Relaxed surfaces of Dy2Ca3O6 (C2/m)

Miller indices refer to the conventional cell with roughly a = 5.8 Å, b = 10.1 Å, c = 5.8 Å, beta = 109.5°. A slab's termination, or an adsorbate's site, needn't be the most stable one. Unless it was free, the lattice is the bulk crystal's, which may come from another functional.

A (10-1) slab (15 Ca, 10 Dy and 30 O atoms), relaxed in r2SCAN:
55
Lattice="6.7446 0 0 0 10.1215 0 0 0 25.3041" pbc="T T F"
O 1.473 0 7.557
Ca 3.47 5.061 7.716
Ca 3.331 1.58 7.949
Dy 6.74 1.767 7.908
O 4.95 3.134 7.885
O 4.95 6.988 7.885
Dy 6.74 8.355 7.908
Ca 3.331 8.541 7.949
O 5.149 0 7.955
O 1.748 3.127 8.032
O 1.748 6.994 8.032
O 3.287 5.061 9.961
O 6.709 1.863 10.097
O 6.709 8.258 10.097
Ca 5.09 0 10.231
Dy 1.734 3.374 10.24
Ca 5.083 3.485 10.209
Ca 5.083 6.637 10.209
Dy 1.734 6.748 10.24
O 3.47 1.867 10.363
O 0.166 5.061 10.434
O 3.47 8.254 10.363
O 5.011 0 12.455
O 1.678 3.165 12.548
O 1.678 6.957 12.548
Ca 0.064 1.584 12.652
Dy 3.437 1.713 12.652
Ca 0.064 5.061 12.652
Dy 3.437 8.409 12.652
Ca 0.064 8.538 12.652
O 1.862 0 12.849
O 5.195 3.165 12.756
O 5.195 6.957 12.756
O 3.403 1.867 14.941
O 6.708 5.061 14.87
O 3.403 8.254 14.941
Ca 1.784 0 15.073
Dy 5.14 3.374 15.064
Ca 1.79 3.485 15.095
Ca 1.79 6.637 15.095
Dy 5.14 6.748 15.064
O 0.164 1.863 15.208
O 0.164 8.258 15.208
O 3.587 5.061 15.343
O 1.725 0 17.349
O 5.125 3.127 17.272
O 5.125 6.994 17.272
Ca 3.543 1.58 17.355
Dy 0.133 1.767 17.396
O 1.924 3.134 17.419
O 1.924 6.988 17.419
Dy 0.133 8.355 17.396
Ca 3.543 8.541 17.355
Ca 3.403 5.061 17.588
O 5.401 0 17.747

A (131) slab (15 Ca, 10 Dy and 30 O atoms), relaxed in r2SCAN:
55
Lattice="7.5263 0 0 2.9815 9.1366 0 0 0 25.2708" pbc="T T F"
O 3.923 0.948 7.553
Ca 5.072 3.552 7.815
Ca 3.152 6.367 7.776
Dy 1.884 1.896 7.931
O 7.144 2.42 7.921
O 5.36 5.859 7.874
Dy 6.327 7.889 7.913
Ca 6.22 0.411 7.984
O 2.837 3.945 8.021
O 4.178 8.788 7.96
O 8.531 7.41 8.057
O 3.207 6.371 10.033
O 1.747 2.007 10.114
O 6.349 7.799 10.121
Ca 7.068 2.701 10.182
Dy 2.637 4.151 10.235
O 4.871 3.599 10.32
Ca 5.584 5.694 10.261
Dy 8.636 7.172 10.287
Ca 4.129 8.71 10.266
O 6.509 0.186 10.36
O 8.022 4.978 10.468
O 7.031 2.577 12.463
Ca 6.279 8.02 12.55
Dy 6.36 0.38 12.612
Ca 1.871 1.893 12.635
O 2.659 3.974 12.573
O 8.46 7.385 12.561
Dy 4.909 3.406 12.659
Ca 7.971 4.902 12.721
O 5.79 5.538 12.709
O 4.065 8.949 12.698
O 4.238 1.209 12.808
O 6.229 7.944 14.803
O 4.76 3.599 14.91
O 6.398 0.187 14.951
Ca 2.595 4.212 15.005
Dy 5.615 5.75 14.984
Ca 8.667 7.228 15.01
Dy 4.087 8.771 15.036
Ca 4.202 1.085 15.089
O 7.901 5.123 15.15
O 1.995 1.779 15.157
O 3.517 6.552 15.238
O 5.719 5.513 17.214
O 3.887 8.977 17.249
O 4.125 1.366 17.349
Dy 1.858 1.89 17.34
Ca 5.049 3.375 17.287
O 2.546 4.135 17.31
Dy 7.923 5.033 17.358
O 8.891 7.063 17.397
Ca 6.197 0.234 17.456
Ca 3.573 6.556 17.495
O 7.346 2.838 17.717

A (021) slab (9 Ca, 6 Dy and 18 O atoms), relaxed in r2SCAN:
33
Lattice="5.9075 0 0 0.97 7.4636 0 0 0 25.5746" pbc="T T F"
O 4.685 1.11 7.834
Ca 4.718 6.63 7.995
O 3.832 4.476 8.291
Dy 3.088 2.343 8.532
O 1.919 0.254 8.645
Ca 2.124 5.46 9.248
O 1.147 3.186 9.494
Dy 5.999 1.121 9.556
O 6.146 6.427 9.932
Ca 5.054 4.339 10.214
O 4.058 2.304 10.474
O 2.805 5.18 11.423
Ca 1.974 3.07 11.632
O 0.767 1.01 11.855
Dy 0.958 6.331 12.202
O 5.79 4.308 12.354
Ca 4.916 2.016 12.787
O 5.012 7.188 13.221
Dy 3.936 5.165 13.373
O 3.157 3.022 13.72
Ca 1.949 0.962 13.942
O 2.088 6.315 14.152
O 5.773 1.728 15.101
Ca 5.748 7.156 15.361
O 4.655 5.069 15.642
Dy 3.832 2.911 16.018
O 2.777 0.846 16.08
Ca 2.77 6.035 16.327
O 2.004 3.779 16.93
Dy 0.836 1.689 17.042
O 1.062 7.019 17.284
Ca 6.083 4.865 17.58
O 5.146 2.922 17.741
